Relaxed surfaces of Cu5Pt4Zn (P4/m)

Miller indices refer to the conventional cell with roughly a = 6.0 Å, c = 3.6 Å. A slab's termination, or an adsorbate's site, needn't be the most stable one. Unless it was free, the lattice is the bulk crystal's, which may come from another functional.

A (211) slab (20 Cu, 16 Pt and 4 Zn atoms), relaxed in r2SCAN:
40
Lattice="7.0639 0 0 3.4885 8.6602 0 0 0 20.793" pbc="T T F"
Cu 0.757 1.255 7.144
Zn 7.082 6.434 7.109
Pt 3.247 0.415 7.18
Cu 5.329 2.111 7.198
Cu 2.897 2.976 7.176
Pt 7.4 3.827 7.184
Cu 4.926 4.631 7.196
Pt 2.499 5.546 7.207
Pt 4.595 7.307 7.154
Cu 9.2 8.161 7.171
Pt 6.341 0.866 9.277
Cu 3.902 1.786 9.279
Pt 1.439 2.631 9.327
Cu 5.935 3.461 9.271
Cu 3.512 4.321 9.315
Pt 5.598 6.022 9.326
Cu 3.123 6.869 9.335
Zn 5.265 8.654 9.322
Cu 8.143 5.2 9.356
Pt 7.764 7.767 9.374
Pt 4.489 3.124 11.419
Cu 4.111 5.692 11.438
Cu 4.863 0.445 11.514
Pt 2.424 1.365 11.516
Zn 6.988 2.237 11.471
Cu 2.066 4.022 11.458
Pt 6.655 4.869 11.467
Cu 8.742 6.57 11.478
Cu 6.318 7.431 11.522
Pt 3.751 8.261 11.466
Cu 3.435 0.12 13.595
Cu 0.944 0.976 13.649
Pt 5.517 1.816 13.613
Cu 3.053 2.731 13.622
Pt 7.659 3.584 13.639
Pt 2.691 5.346 13.586
Cu 7.327 6.26 13.597
Pt 4.853 7.064 13.609
Cu 9.356 7.916 13.617
Zn 5.171 4.457 13.684

A (211) slab with H added as an adsorbate (20 Cu, 1 H, 16 Pt and 4 Zn atoms), relaxed in r2SCAN with the first 20 atoms held:
41
Lattice="7.0639 0 0 3.4885 8.6602 0 0 0 20.793" pbc="T T F"
Pt 3.247 0.415 5.93
Cu 0.757 1.255 5.894
Cu 5.329 2.111 5.948
Cu 2.897 2.976 5.926
Pt 7.4 3.827 5.934
Cu 4.926 4.631 5.946
Zn 7.082 6.434 5.859
Pt 4.595 7.307 5.904
Cu 9.2 8.161 5.921
Pt 2.499 5.546 5.957
Pt 6.341 0.866 8.027
Cu 3.902 1.786 8.029
Cu 5.935 3.461 8.021
Pt 1.439 2.631 8.077
Cu 3.512 4.321 8.065
Cu 8.143 5.2 8.106
Pt 5.598 6.022 8.076
Cu 3.123 6.869 8.085
Pt 7.764 7.767 8.124
Zn 5.265 8.654 8.072
Zn 6.99 2.25 10.242
Pt 4.495 3.126 10.163
Cu 2.063 4.013 10.213
Pt 6.668 4.874 10.223
Cu 4.121 5.696 10.177
Cu 8.75 6.576 10.223
Pt 3.758 8.269 10.219
Cu 4.87 0.456 10.266
Pt 2.429 1.371 10.267
Cu 6.319 7.434 10.265
Cu 3.453 0.121 12.331
Pt 2.698 5.348 12.312
Cu 7.338 6.261 12.344
Pt 4.869 7.056 12.35
Cu 0.967 0.96 12.418
Pt 5.519 1.8 12.409
Cu 3.074 2.733 12.363
Zn 5.177 4.454 12.418
Cu 9.364 7.902 12.364
Pt 7.698 3.601 12.463
H 6.931 2.285 13.39

A (211) slab with H added as an adsorbate (20 Cu, 1 H, 16 Pt and 4 Zn atoms), relaxed in r2SCAN with the first 20 atoms held:
41
Lattice="7.0639 0 0 3.4885 8.6602 0 0 0 20.793" pbc="T T F"
Pt 3.247 0.415 5.93
Cu 0.757 1.255 5.894
Cu 5.329 2.111 5.948
Cu 2.897 2.976 5.926
Pt 7.4 3.827 5.934
Cu 4.926 4.631 5.946
Zn 7.082 6.434 5.859
Pt 4.595 7.307 5.904
Cu 9.2 8.161 5.921
Pt 2.499 5.546 5.957
Pt 6.341 0.866 8.027
Cu 3.902 1.786 8.029
Cu 5.935 3.461 8.021
Pt 1.439 2.631 8.077
Cu 3.512 4.321 8.065
Cu 8.143 5.2 8.106
Pt 5.598 6.022 8.076
Cu 3.123 6.869 8.085
Pt 7.764 7.767 8.124
Zn 5.265 8.654 8.072
Zn 6.995 2.233 10.217
Pt 4.494 3.128 10.165
Cu 2.068 4.018 10.198
Pt 6.661 4.872 10.223
Cu 4.123 5.699 10.188
Cu 8.734 6.577 10.231
Pt 3.756 8.252 10.224
Cu 4.862 0.442 10.267
Pt 2.432 1.363 10.266
Cu 6.301 7.429 10.269
Pt 2.699 5.353 12.301
Cu 3.46 0.123 12.368
Cu 0.941 0.979 12.393
Pt 5.523 1.818 12.353
Cu 3.061 2.736 12.366
Pt 7.67 3.574 12.381
Zn 5.178 4.448 12.446
Cu 7.349 6.245 12.391
Pt 4.873 7.046 12.426
Cu 9.395 7.925 12.364
H 6.243 7.358 13.36

A (211) slab with H added as an adsorbate (20 Cu, 1 H, 16 Pt and 4 Zn atoms), relaxed in r2SCAN with the first 20 atoms held:
41
Lattice="7.0639 0 0 3.4885 8.6602 0 0 0 20.793" pbc="T T F"
Pt 3.247 0.415 5.93
Cu 0.757 1.255 5.894
Cu 5.329 2.111 5.948
Cu 2.897 2.976 5.926
Pt 7.4 3.827 5.934
Cu 4.926 4.631 5.946
Zn 7.082 6.434 5.859
Pt 4.595 7.307 5.904
Cu 9.2 8.161 5.921
Pt 2.499 5.546 5.957
Pt 6.341 0.866 8.027
Cu 3.902 1.786 8.029
Cu 5.935 3.461 8.021
Pt 1.439 2.631 8.077
Cu 3.512 4.321 8.065
Cu 8.143 5.2 8.106
Pt 5.598 6.022 8.076
Cu 3.123 6.869 8.085
Pt 7.764 7.767 8.124
Zn 5.265 8.654 8.072
Zn 6.993 2.24 10.223
Pt 4.503 3.108 10.183
Cu 2.076 4.02 10.206
Pt 6.661 4.869 10.212
Cu 4.121 5.69 10.18
Cu 8.753 6.577 10.23
Pt 3.762 8.262 10.215
Cu 4.871 0.454 10.259
Pt 2.422 1.368 10.285
Cu 6.328 7.436 10.265
Cu 3.439 0.124 12.343
Pt 2.711 5.354 12.327
Cu 7.346 6.27 12.345
Pt 4.879 7.058 12.344
Cu 0.964 0.988 12.431
Pt 5.532 1.82 12.405
Cu 3.066 2.742 12.367
Pt 7.683 3.616 12.392
Zn 5.184 4.46 12.434
Cu 9.361 7.905 12.379
H 6.419 1.075 13.548

A (211) slab with CH3 added as an adsorbate (1 C, 20 Cu, 3 H, 16 Pt and 4 Zn atoms), relaxed in r2SCAN with the first 20 atoms held:
44
Lattice="7.0639 0 0 3.4885 8.6602 0 0 0 20.793" pbc="T T F"
Pt 3.247 0.415 5.93
Cu 0.757 1.255 5.894
Cu 5.329 2.111 5.948
Cu 2.897 2.976 5.926
Pt 7.4 3.827 5.934
Cu 4.926 4.631 5.946
Zn 7.082 6.434 5.859
Pt 4.595 7.307 5.904
Cu 9.2 8.161 5.921
Pt 2.499 5.546 5.957
Pt 6.341 0.866 8.027
Cu 3.902 1.786 8.029
Cu 5.935 3.461 8.021
Pt 1.439 2.631 8.077
Cu 3.512 4.321 8.065
Cu 8.143 5.2 8.106
Pt 5.598 6.022 8.076
Cu 3.123 6.869 8.085
Pt 7.764 7.767 8.124
Zn 5.265 8.654 8.072
Zn 6.985 2.226 10.24
Pt 4.525 3.092 10.187
Cu 2.083 4.01 10.206
Pt 6.661 4.864 10.211
Cu 4.117 5.679 10.181
Cu 8.748 6.573 10.224
Pt 3.759 8.258 10.207
Cu 4.888 0.473 10.277
Pt 2.437 1.366 10.266
Cu 6.329 7.432 10.268
Cu 3.429 0.121 12.338
Pt 2.693 5.355 12.326
Cu 7.327 6.267 12.342
Pt 4.853 7.067 12.348
Cu 9.346 7.917 12.346
Cu 0.947 0.99 12.376
Cu 3.049 2.747 12.363
Pt 7.665 3.6 12.388
Zn 5.172 4.473 12.415
Pt 5.497 1.827 12.547
C 5.777 1.529 14.583
H 6.233 0.571 14.829
H 4.78 1.578 15.023
H 6.397 2.331 14.984
